Relaxed structures from a DFT study of a Ge dangling bond (backed by three Ge) near the interface of nitrided GeO2 on Ge(001)

They can include metastable forms and reference structures, such as a clean host or a free molecule. Learned potentials proposed many of the starting structures, and made any amorphous part.

A reaction's end (Ge125H5N8O56, net moment 1 μB), relaxed in r2SCAN:
194
Lattice="11.3532 0 0 0 11.3532 0 0.4159 -0.037 28.0251" pbc="T T T"
O 5.509 0.052 0.158
O 5.668 5.467 0.181
O 0.137 6.199 0.197
Ge 6.953 6.554 0.802
Ge 4.517 10.047 0.765
Ge 1.193 0.942 0.86
Ge 10.656 10.594 0.945
Ge 9.562 3.572 1.046
Ge 4.471 4.401 0.98
Ge 1.51 7.069 1.01
Ge 7.713 1.927 1.192
Ge 5.889 8.459 2.064
Ge 0.169 2.736 2.211
Ge 8.629 5.525 2.249
Ge 0.175 8.684 2.233
Ge 2.956 11.266 2.239
Ge 8.805 0.066 2.312
Ge 5.812 2.849 2.358
Ge 2.953 5.668 2.376
Ge 10.079 7.1 3.538
Ge 7.325 9.871 3.545
Ge 4.387 1.353 3.649
Ge 4.444 7.148 3.65
Ge 1.55 4.17 3.669
Ge 10.157 1.429 3.811
Ge 7.22 4.259 3.807
Ge 1.615 9.907 3.774
Ge 0.137 5.661 5.014
Ge 8.689 8.477 5.04
Ge 5.872 11.282 5.004
Ge 2.983 2.775 5.095
Ge 5.822 5.728 5.133
Ge 3.044 8.493 5.137
Ge 8.684 2.835 5.163
Ge 0.204 11.339 5.174
Ge 7.262 1.354 6.488
Ge 4.402 4.237 6.49
Ge 10.104 4.282 6.523
Ge 1.59 7.03 6.479
Ge 7.27 7.122 6.528
Ge 4.468 9.924 6.514
Ge 10.107 9.889 6.505
Ge 1.598 1.401 6.579
Ge 0.163 2.846 7.948
Ge 5.84 2.802 7.88
Ge 2.998 5.636 7.937
Ge 8.69 5.694 7.924
Ge 0.186 8.463 7.896
Ge 3.039 11.325 7.936
Ge 8.689 11.318 7.924
Ge 5.855 8.516 7.962
Ge 4.441 1.398 9.333
Ge 7.256 4.248 9.287
Ge 10.123 7.086 9.343
Ge 1.62 9.867 9.324
Ge 10.092 1.411 9.364
Ge 1.592 4.231 9.377
Ge 4.424 7.069 9.366
Ge 7.285 9.926 9.366
Ge 8.647 2.877 10.748
Ge 0.193 11.287 10.715
Ge 5.859 -0.001 10.752
Ge 3.026 2.791 10.758
Ge 5.867 5.637 10.754
Ge 0.183 5.679 10.762
Ge 3.016 8.483 10.815
Ge 8.7 8.492 10.756
Ge 1.629 1.316 12.138
Ge 7.202 1.478 12.163
Ge 4.449 4.208 12.169
Ge 10.071 4.317 12.162
Ge 1.582 7.05 12.24
Ge 7.297 7.068 12.177
Ge 4.491 9.921 12.199
Ge 10.133 9.889 12.163
Ge 8.672 0.046 13.439
Ge 11.484 2.771 13.392
Ge 3.052 5.587 13.588
Ge 5.91 8.476 13.612
Ge 3.09 11.322 13.638
Ge 5.788 2.814 13.705
Ge 8.708 5.752 13.688
Ge 11.481 8.453 13.662
Ge 1.546 4.066 14.823
Ge 10.074 1.442 14.855
Ge 7.357 10.016 14.919
Ge 7.323 4.229 15.027
Ge 4.483 7.025 15.001
Ge 1.647 9.865 14.972
Ge 4.398 1.375 15.233
Ge 10.022 7.203 15.286
Ge 11.577 0.066 16.147
Ge 0.358 5.649 16.203
Ge 2.749 8.104 16.319
Ge 8.822 2.885 16.374
Ge 6.046 5.785 16.426
Ge 2.537 2.536 16.496
Ge 9.05 9.26 16.531
Ge 5.981 11.29 16.495
O 1.716 6.706 16.566
O 7.218 7.049 16.953
N 1.24 1.311 17.172
N 10.454 10.322 17.193
H 8.925 5.686 17.547
O 4.915 10.256 17.486
O 11.556 4.659 17.712
Ge 7.28 1.618 17.779
H 9.398 5.166 17.791
O 5.723 2.465 18.045
N 2.976 3.615 17.986
O 5.405 5.251 17.991
O 3.114 8.284 18.031
N 8.058 9.414 18.128
Ge 7.27 7.823 18.548
Ge 4.706 3.767 18.599
Ge 4.482 9.077 18.709
Ge 1.522 0.674 18.846
Ge 1.56 4.442 18.823
Ge 11.088 9.641 18.797
O 11.17 7.895 18.854
O 1.362 10.275 18.851
O 5.656 7.885 19.155
O 3.168 1.006 19.314
N 8.178 1.144 19.36
O 1.856 6.013 19.525
Ge 8.415 10.637 19.516
O 8.227 6.956 19.692
O 8.452 4.054 19.842
O 0.344 1.02 20.085
Ge 0.46 6.875 20.136
O 10.02 10.197 20.082
O 1.046 3.612 20.269
O 4.812 3.788 20.35
O 4.077 9.733 20.264
Ge 3.868 0.043 20.605
Ge 8.813 5.61 20.598
O 7.19 10.1 20.627
Ge 8.422 2.473 20.664
O 10.546 5.813 20.74
O 5.372 0.873 20.864
Ge 11.617 2.369 21.181
Ge 5.369 2.531 21.442
O 1.105 7.85 21.42
O 9.916 2.471 21.604
O 7.077 2.68 21.818
O 2.834 0.119 21.995
O 8.047 5.673 22.18
Ge 7.283 9.992 22.366
O 8.212 8.512 22.591
O 1.184 2.264 22.684
O 4.173 2.597 22.744
Ge 2.761 1.555 22.995
O 5.709 7.331 22.953
H 5.904 10.04 22.973
O 8.329 11.287 22.975
Ge 7.441 7.04 23.086
Ge 1.489 7.434 23.065
O 1.617 5.658 23.257
O 3.047 8.116 23.494
O 11.527 8.273 23.883
Ge 4.469 7.341 24.181
O 2.97 0.899 24.595
O 4.176 5.652 24.564
Ge 8.593 0.034 24.706
Ge 2.508 5.145 24.715
O 7.695 6.865 24.786
O 9.404 1.541 25.092
O 2.596 3.475 25.233
Ge 11.071 9.362 25.169
O 9.395 9.888 25.182
O 0.467 10.956 25.17
H 7.145 4.08 25.273
O 6.96 -0.027 25.41
N 8.103 4.19 25.581
O 4.903 8.204 25.649
O 10.342 5.872 25.662
Ge 2.038 0.022 25.792
O 1.792 6.279 25.829
Ge 8.599 5.886 25.892
O 2.619 9.773 26.142
O 5.04 1.939 26.157
Ge 8.899 2.74 26.296
Ge 3.424 2.563 26.546
Ge 11.609 6.643 26.559
O 11.34 8.383 26.608
Ge 6.356 0.932 26.756
Ge 3.887 8.853 26.939
N 2.247 1.244 27.135
O 10.223 3.383 27.276
N 7.767 1.845 27.404
O 8.365 6.784 27.388
H 10.483 10.31 27.593
O 3.696 3.73 27.829
O 3.122 7.541 27.83

A reaction's end (Ge125H5N8O56, net moment 1 μB), relaxed in r2SCAN:
194
Lattice="11.3532 0 0 0 11.3532 0 0.4159 -0.037 28.0251" pbc="T T T"
O 5.51 0.051 0.163
O 5.659 5.46 0.173
O 0.132 6.193 0.202
Ge 6.946 6.556 0.772
Ge 4.515 10.048 0.77
Ge 1.19 0.945 0.859
Ge 10.654 10.596 0.943
Ge 4.463 4.397 0.976
Ge 1.506 7.067 1.009
Ge 9.561 3.574 1.052
Ge 7.711 1.93 1.198
Ge 5.888 8.455 2.058
Ge 0.167 2.735 2.215
Ge 8.623 5.535 2.232
Ge 0.172 8.686 2.23
Ge 2.952 11.268 2.241
Ge 8.802 0.065 2.313
Ge 5.806 2.851 2.358
Ge 2.948 5.666 2.375
Ge 10.074 7.103 3.533
Ge 7.32 9.869 3.543
Ge 4.439 7.148 3.646
Ge 4.383 1.355 3.651
Ge 1.546 4.17 3.672
Ge 10.151 1.429 3.812
Ge 7.214 4.27 3.797
Ge 1.609 9.908 3.774
Ge 0.131 5.663 5.012
Ge 8.685 8.477 5.039
Ge 5.868 11.28 5.004
Ge 2.978 2.775 5.097
Ge 5.814 5.73 5.131
Ge 3.038 8.493 5.133
Ge 8.676 2.841 5.157
Ge 0.197 11.34 5.174
Ge 7.256 1.358 6.485
Ge 4.399 4.238 6.491
Ge 10.095 4.286 6.518
Ge 1.587 7.03 6.479
Ge 7.263 7.123 6.524
Ge 4.461 9.922 6.513
Ge 10.1 9.891 6.506
Ge 1.589 1.402 6.578
Ge 5.834 2.802 7.883
Ge 0.155 2.85 7.944
Ge 2.995 5.635 7.941
Ge 8.677 5.692 7.921
Ge 0.178 8.462 7.895
Ge 3.031 11.323 7.932
Ge 8.683 11.323 7.926
Ge 5.851 8.516 7.96
Ge 4.429 1.395 9.331
Ge 7.251 4.245 9.293
Ge 10.108 7.086 9.336
Ge 1.612 9.867 9.324
Ge 10.082 1.422 9.365
Ge 1.583 4.23 9.376
Ge 4.431 7.062 9.37
Ge 7.275 9.93 9.367
Ge 0.191 11.299 10.71
Ge 5.847 0.004 10.753
Ge 3.014 2.786 10.757
Ge 8.638 2.879 10.763
Ge 5.871 5.629 10.771
Ge 0.161 5.675 10.75
Ge 3.018 8.486 10.806
Ge 8.693 8.495 10.753
Ge 1.616 1.319 12.152
Ge 7.182 1.48 12.174
Ge 4.439 4.19 12.172
Ge 10.068 4.319 12.178
Ge 1.563 7.047 12.211
Ge 7.307 7.069 12.188
Ge 4.483 9.919 12.202
Ge 10.107 9.912 12.153
Ge 8.649 0.043 13.448
Ge 11.47 2.768 13.417
Ge 3.006 5.568 13.551
Ge 5.901 8.466 13.61
Ge 11.504 8.497 13.613
Ge 3.083 11.321 13.642
Ge 5.762 2.807 13.728
Ge 8.715 5.754 13.711
Ge 1.541 4.065 14.844
Ge 10.035 1.437 14.86
Ge 4.418 7.011 14.934
Ge 7.357 9.984 14.929
Ge 7.276 4.255 15.017
Ge 1.637 9.873 14.993
Ge 4.394 1.342 15.258
Ge 9.691 6.865 15.771
Ge 11.558 0.077 16.154
Ge 8.73 2.854 16.345
Ge 0.384 5.646 16.25
Ge 2.772 8.112 16.332
Ge 5.951 5.815 16.396
Ge 2.54 2.531 16.513
Ge 5.988 11.246 16.53
O 1.72 6.731 16.569
Ge 9.057 9.242 16.55
H 8.917 5.978 16.778
O 6.862 7.294 16.863
N 1.222 1.319 17.184
H 9.693 3.653 17.21
N 10.461 10.303 17.196
O 4.944 10.237 17.566
Ge 7.254 1.582 17.782
O 11.579 4.698 17.783
O 5.719 2.468 18.048
N 2.983 3.612 18.003
O 5.395 5.27 17.992
O 3.221 8.19 18.035
N 8.055 9.42 18.139
Ge 7.235 7.831 18.508
Ge 4.715 3.775 18.603
Ge 1.525 0.665 18.848
O 11.211 7.881 18.847
Ge 4.521 9.041 18.777
Ge 11.107 9.625 18.796
O 1.381 10.262 18.83
Ge 1.584 4.436 18.869
O 3.169 1.005 19.312
N 8.207 1.134 19.339
O 8.335 6.734 19.265
O 5.734 7.932 19.36
Ge 8.431 10.632 19.517
O 1.885 5.999 19.59
O 8.507 4.005 19.787
O 0.36 0.996 20.105
Ge 0.471 6.868 20.149
O 10.033 10.171 20.081
O 1.05 3.598 20.302
O 4.021 9.724 20.291
O 4.823 3.797 20.354
Ge 8.815 5.597 20.476
Ge 3.864 0.045 20.608
Ge 8.444 2.453 20.647
O 7.198 10.151 20.641
O 10.523 5.852 20.764
O 5.371 0.874 20.854
Ge 11.625 2.345 21.201
Ge 5.38 2.531 21.435
O 1.096 7.862 21.43
O 9.922 2.44 21.614
O 7.094 2.675 21.793
O 2.839 0.132 22.002
O 7.917 5.727 21.98
Ge 7.296 10.011 22.373
O 8.208 8.51 22.538
O 1.189 2.257 22.708
O 4.191 2.597 22.747
O 5.685 7.367 22.942
Ge 2.775 1.562 23.008
Ge 7.412 7.044 23.011
H 5.923 10.057 22.994
O 8.357 11.284 22.994
Ge 1.482 7.437 23.072
O 1.619 5.661 23.257
O 3.031 8.128 23.516
O 11.514 8.258 23.896
Ge 4.461 7.354 24.184
O 2.983 0.893 24.605
O 4.178 5.662 24.56
Ge 8.606 0.027 24.727
Ge 2.513 5.144 24.711
O 7.714 6.813 24.695
O 9.425 1.527 25.116
O 2.611 3.47 25.218
Ge 11.073 9.353 25.181
O 9.396 9.875 25.202
O 0.469 10.947 25.167
H 7.151 4.055 25.257
O 6.967 -0.025 25.418
N 8.108 4.173 25.565
O 10.339 5.866 25.661
O 4.905 8.209 25.654
Ge 2.038 0.019 25.794
O 1.791 6.26 25.837
Ge 8.593 5.876 25.856
O 5.043 1.94 26.163
O 2.615 9.771 26.154
Ge 8.905 2.735 26.304
Ge 3.424 2.56 26.542
Ge 11.607 6.632 26.562
O 11.345 8.373 26.619
Ge 6.358 0.932 26.763
Ge 3.886 8.852 26.946
N 2.241 1.246 27.134
O 10.224 3.387 27.282
O 8.316 6.798 27.331
N 7.766 1.849 27.411
H 10.482 10.314 27.591
O 3.688 3.728 27.826
O 3.121 7.535 27.83

A reaction's end (Ge125H5N8O56, net moment 1 μB), relaxed in r2SCAN:
194
Lattice="11.3532 0 0 0 11.3532 0 0.4159 -0.037 28.0251" pbc="T T T"
O 5.507 0.05 0.157
O 5.657 5.472 0.18
O 0.128 6.203 0.202
Ge 6.942 6.561 0.794
Ge 4.51 10.052 0.77
Ge 1.186 0.949 0.856
Ge 10.648 10.601 0.944
Ge 9.555 3.576 1.046
Ge 4.46 4.407 0.982
Ge 1.502 7.073 1.012
Ge 7.706 1.932 1.193
Ge 5.881 8.463 2.066
Ge 0.162 2.741 2.212
Ge 8.62 5.533 2.242
Ge 0.166 8.691 2.233
Ge 2.947 11.274 2.24
Ge 8.797 0.072 2.315
Ge 5.803 2.855 2.357
Ge 2.943 5.673 2.38
Ge 10.067 7.107 3.537
Ge 7.315 9.878 3.547
Ge 4.377 1.361 3.651
Ge 1.538 4.177 3.672
Ge 4.434 7.155 3.652
Ge 10.148 1.437 3.813
Ge 7.21 4.269 3.803
Ge 1.605 9.915 3.775
Ge 0.123 5.669 5.016
Ge 8.678 8.484 5.041
Ge 5.861 11.289 5.006
Ge 2.971 2.782 5.097
Ge 5.812 5.735 5.133
Ge 3.032 8.501 5.138
Ge 0.193 -0.006 5.176
Ge 8.672 2.845 5.162
Ge 7.249 1.365 6.488
Ge 4.39 4.247 6.491
Ge 10.089 4.292 6.525
Ge 1.576 7.04 6.48
Ge 7.257 7.13 6.528
Ge 4.456 9.932 6.516
Ge 10.095 9.898 6.506
Ge 1.586 1.409 6.582
Ge 5.826 2.812 7.882
Ge 0.148 2.853 7.949
Ge 2.982 5.645 7.937
Ge 8.676 5.704 7.927
Ge 0.172 8.474 7.899
Ge 3.027 11.333 7.939
Ge 8.676 11.328 7.924
Ge 5.842 8.522 7.963
Ge 4.426 1.409 9.337
Ge 7.24 4.259 9.289
Ge 10.107 7.1 9.348
Ge 1.606 9.879 9.329
Ge 10.078 1.419 9.367
Ge 1.573 4.242 9.376
Ge 4.406 7.077 9.368
Ge 7.271 9.936 9.364
Ge 8.633 2.889 10.748
Ge 0.179 11.298 10.723
Ge 5.845 0.006 10.751
Ge 3.003 2.8 10.758
Ge 5.846 5.644 10.757
Ge 0.167 5.69 10.763
Ge 3 8.491 10.82
Ge 8.687 8.511 10.761
Ge 1.609 1.331 12.149
Ge 7.193 1.483 12.159
Ge 4.423 4.214 12.171
Ge 10.056 4.328 12.164
Ge 1.565 7.057 12.245
Ge 7.276 7.083 12.169
Ge 4.475 9.932 12.2
Ge 10.124 9.899 12.177
Ge 8.671 0.07 13.447
Ge 11.466 2.789 13.408
Ge 3.029 5.595 13.598
Ge 5.893 8.488 13.613
Ge 3.072 11.33 13.64
Ge 5.761 2.804 13.692
Ge 8.683 5.767 13.676
Ge 11.467 8.452 13.677
Ge 1.516 4.091 14.85
Ge 10.044 1.486 14.885
Ge 7.345 10.035 14.907
Ge 7.269 4.256 14.99
Ge 4.45 7.048 15.002
Ge 1.629 9.881 14.981
Ge 4.38 1.377 15.239
Ge 9.979 7.206 15.293
Ge 11.563 0.088 16.151
Ge 0.317 5.675 16.235
Ge 2.735 8.125 16.344
Ge 8.764 2.952 16.367
Ge 6.011 5.792 16.408
Ge 2.526 2.546 16.502
Ge 9.043 9.275 16.511
Ge 5.97 11.286 16.494
O 1.661 6.756 16.579
O 7.231 7.016 16.909
N 1.261 1.297 17.185
N 10.446 10.327 17.186
O 4.949 10.194 17.471
Ge 7.26 1.624 17.768
O 11.515 4.726 17.764
O 5.7 2.468 18.035
N 2.959 3.621 17.997
O 5.391 5.254 17.98
O 3.165 8.232 18.049
N 8.06 9.396 18.111
H 10.432 2.856 18.424
Ge 7.308 7.781 18.504
H 10.334 2.138 18.595
Ge 4.695 3.772 18.6
Ge 4.532 9.036 18.721
Ge 1.579 0.63 18.841
Ge 1.546 4.452 18.837
Ge 11.089 9.634 18.783
O 1.377 10.236 18.798
O 11.175 7.889 18.868
O 5.717 7.851 19.176
O 3.239 0.943 19.267
N 8.145 1.126 19.346
O 8.361 6.87 19.518
Ge 8.405 10.622 19.494
O 1.862 6.004 19.567
O 8.494 4.034 19.825
O 10.022 10.219 20.058
O 0.488 0.925 20.172
Ge 0.465 6.88 20.158
O 1.017 3.584 20.252
O 4.814 3.782 20.35
O 4.13 9.708 20.271
Ge 3.919 0.023 20.6
Ge 8.44 2.453 20.644
Ge 8.842 5.594 20.572
O 7.195 10.084 20.618
O 10.561 5.828 20.807
O 5.411 0.871 20.866
Ge 11.649 2.324 21.185
Ge 5.393 2.53 21.439
O 1.12 7.868 21.428
O 9.938 2.396 21.575
O 7.104 2.688 21.803
O 2.885 0.113 21.988
O 7.988 5.686 22.105
Ge 7.289 9.989 22.356
O 8.213 8.504 22.569
O 1.219 2.263 22.689
O 4.205 2.59 22.749
Ge 2.794 1.545 22.993
O 5.7 7.344 22.955
H 5.91 10.037 22.965
O 8.332 11.282 22.971
Ge 7.43 7.038 23.062
Ge 1.493 7.441 23.073
O 1.625 5.665 23.258
O 3.044 8.127 23.516
O 11.523 8.268 23.89
Ge 4.469 7.349 24.192
O 2.985 0.885 24.594
O 4.179 5.659 24.574
Ge 8.591 0.033 24.704
Ge 2.511 5.146 24.717
O 7.701 6.849 24.757
O 9.401 1.541 25.088
O 2.605 3.473 25.227
Ge 11.069 9.363 25.172
O 9.393 9.889 25.182
O 0.468 10.956 25.168
H 7.136 4.073 25.285
O 6.956 -0.024 25.404
N 8.098 4.186 25.584
O 10.336 5.868 25.668
O 4.906 8.21 25.66
Ge 2.04 0.022 25.791
O 1.787 6.27 25.835
Ge 8.592 5.884 25.886
O 5.042 1.946 26.165
O 2.612 9.773 26.153
Ge 8.898 2.737 26.297
Ge 3.424 2.566 26.548
Ge 11.604 6.641 26.561
O 11.335 8.382 26.611
Ge 6.355 0.93 26.756
Ge 3.882 8.854 26.947
N 2.244 1.248 27.132
O 10.222 3.379 27.276
N 7.769 1.839 27.404
O 8.34 6.796 27.37
H 10.475 10.316 27.592
O 3.687 3.733 27.832
O 3.116 7.539 27.832

A reaction's end (Ge125H5N8O56, net moment 1 μB), relaxed in r2SCAN:
194
Lattice="11.3532 0 0 0 11.3532 0 0.4159 -0.037 28.0251" pbc="T T T"
O 5.498 0.047 0.151
O 5.65 5.469 0.176
O 0.124 6.198 0.198
Ge 6.937 6.559 0.79
Ge 4.503 10.047 0.764
Ge 1.181 0.946 0.858
Ge 10.642 10.6 0.943
Ge 9.55 3.571 1.039
Ge 4.454 4.404 0.977
Ge 1.498 7.069 1.007
Ge 7.7 1.926 1.187
Ge 5.877 8.462 2.061
Ge 0.156 2.74 2.209
Ge 8.616 5.529 2.235
Ge 0.161 8.688 2.227
Ge 2.943 11.27 2.236
Ge 8.792 0.071 2.314
Ge 5.798 2.852 2.349
Ge 2.938 5.671 2.376
Ge 10.062 7.105 3.531
Ge 7.31 9.876 3.544
Ge 4.373 1.359 3.645
Ge 4.43 7.153 3.647
Ge 1.534 4.176 3.669
Ge 10.143 1.437 3.811
Ge 7.203 4.266 3.795
Ge 1.6 9.912 3.769
Ge 0.118 5.669 5.012
Ge 8.675 8.482 5.037
Ge 5.856 11.289 5.002
Ge 2.968 2.78 5.092
Ge 5.808 5.733 5.127
Ge 3.028 8.499 5.132
Ge 8.665 2.846 5.157
Ge 0.19 11.345 5.17
Ge 7.246 1.363 6.484
Ge 4.387 4.245 6.486
Ge 10.079 4.296 6.519
Ge 1.573 7.041 6.475
Ge 7.253 7.128 6.522
Ge 4.45 9.932 6.51
Ge 10.093 9.897 6.502
Ge 1.581 1.408 6.575
Ge 5.825 2.812 7.878
Ge 0.137 2.853 7.935
Ge 2.979 5.644 7.932
Ge 8.674 5.712 7.929
Ge 0.172 8.476 7.897
Ge 3.021 11.332 7.935
Ge 8.674 11.326 7.921
Ge 5.839 8.523 7.955
Ge 4.424 1.406 9.327
Ge 7.242 4.259 9.286
Ge 1.602 9.882 9.331
Ge 10.075 1.42 9.363
Ge 1.558 4.241 9.359
Ge 4.405 7.079 9.36
Ge 10.106 7.111 9.351
Ge 7.27 9.93 9.359
Ge 5.847 0.003 10.741
Ge 2.989 2.801 10.731
Ge 8.633 2.888 10.749
Ge 0.174 11.303 10.727
Ge 5.85 5.649 10.752
Ge 0.16 5.688 10.759
Ge 3.001 8.492 10.817
Ge 8.69 8.52 10.774
Ge 1.612 1.338 12.143
Ge 7.178 1.488 12.15
Ge 4.398 4.223 12.132
Ge 10.051 4.331 12.17
Ge 1.556 7.063 12.234
Ge 7.288 7.072 12.177
Ge 4.482 9.93 12.193
Ge 10.106 9.936 12.199
Ge 11.483 2.807 13.412
Ge 8.662 0.12 13.489
Ge 5.723 2.816 13.649
Ge 3.033 5.603 13.583
Ge 5.914 8.491 13.611
Ge 3.079 11.333 13.63
Ge 8.658 5.72 13.716
Ge 11.453 8.453 13.669
Ge 10.071 1.524 14.911
Ge 1.538 4.103 14.855
Ge 1.649 9.861 14.948
Ge 7.36 10.029 14.924
Ge 7.247 4.154 14.987
Ge 4.494 7.019 14.98
Ge 4.389 1.377 15.222
Ge 9.988 7.193 15.293
Ge 0.24 0.067 16.131
Ge 0.355 5.694 16.244
Ge 2.777 8.123 16.315
Ge 6.049 5.741 16.414
Ge 6.016 -0.021 16.49
Ge 2.549 2.545 16.501
Ge 9.069 9.267 16.518
O 1.693 6.777 16.602
H 9.293 4.289 16.771
Ge 9.25 2.768 16.877
O 7.245 6.994 16.897
N 1.294 1.275 17.16
N 10.472 10.324 17.184
O 5.008 10.339 17.576
Ge 7.284 1.65 17.797
O 11.556 4.748 17.772
H 10.273 2.342 17.94
O 5.717 2.49 18.011
N 2.971 3.615 18.008
O 5.383 5.269 17.988
O 3.197 8.317 18.008
N 8.081 9.38 18.114
Ge 7.319 7.766 18.491
Ge 4.706 3.777 18.607
Ge 4.566 9.085 18.715
Ge 1.554 0.65 18.841
Ge 11.093 9.638 18.797
Ge 1.569 4.459 18.855
O 11.185 7.891 18.867
O 1.374 10.254 18.853
O 5.721 7.863 19.141
O 3.193 0.985 19.328
N 8.11 1.097 19.404
O 8.348 6.826 19.5
Ge 8.396 10.602 19.514
O 1.884 6.017 19.579
O 8.509 3.995 19.831
O 0.368 1.007 20.071
O 10.014 10.197 20.072
Ge 0.47 6.878 20.157
O 1.02 3.613 20.277
O 4.119 9.705 20.275
O 4.834 3.777 20.354
Ge 3.895 0.015 20.614
Ge 8.848 5.567 20.565
O 7.181 10.033 20.62
Ge 8.43 2.425 20.683
O 10.564 5.823 20.796
O 5.392 0.857 20.882
Ge 11.624 2.344 21.179
O 1.105 7.871 21.433
Ge 5.382 2.518 21.45
O 9.926 2.413 21.62
O 7.088 2.681 21.831
O 2.859 0.088 22.003
O 7.992 5.668 22.098
Ge 7.276 9.964 22.36
O 8.212 8.486 22.582
O 1.197 2.236 22.677
O 4.177 2.584 22.745
O 5.695 7.322 22.945
Ge 2.773 1.531 22.993
H 5.901 10.014 22.976
O 8.317 11.267 22.961
Ge 7.426 7.016 23.057
Ge 1.487 7.438 23.074
O 1.617 5.662 23.258
O 3.043 8.119 23.509
O 11.521 8.266 23.897
Ge 4.466 7.338 24.185
O 2.971 0.887 24.6
O 4.171 5.651 24.574
Ge 8.579 0.027 24.694
Ge 2.502 5.143 24.717
O 7.683 6.825 24.754
O 9.39 1.535 25.074
O 2.588 3.471 25.23
Ge 11.059 9.361 25.175
O 9.383 9.884 25.177
O 0.457 10.954 25.176
H 7.133 4.064 25.285
O 6.945 -0.027 25.395
N 8.092 4.176 25.588
O 10.329 5.864 25.665
O 4.902 8.204 25.651
Ge 2.031 0.017 25.794
O 1.779 6.274 25.83
Ge 8.586 5.875 25.885
O 2.605 9.766 26.148
O 5.035 1.946 26.162
Ge 8.895 2.725 26.292
Ge 3.415 2.562 26.545
Ge 11.595 6.639 26.559
O 11.32 8.38 26.615
Ge 6.348 0.926 26.749
Ge 3.878 8.847 26.939
N 2.239 1.242 27.134
O 10.221 3.366 27.27
N 7.768 1.824 27.398
O 8.334 6.792 27.366
H 10.466 10.32 27.591
O 3.679 3.73 27.829
O 3.115 7.532 27.827
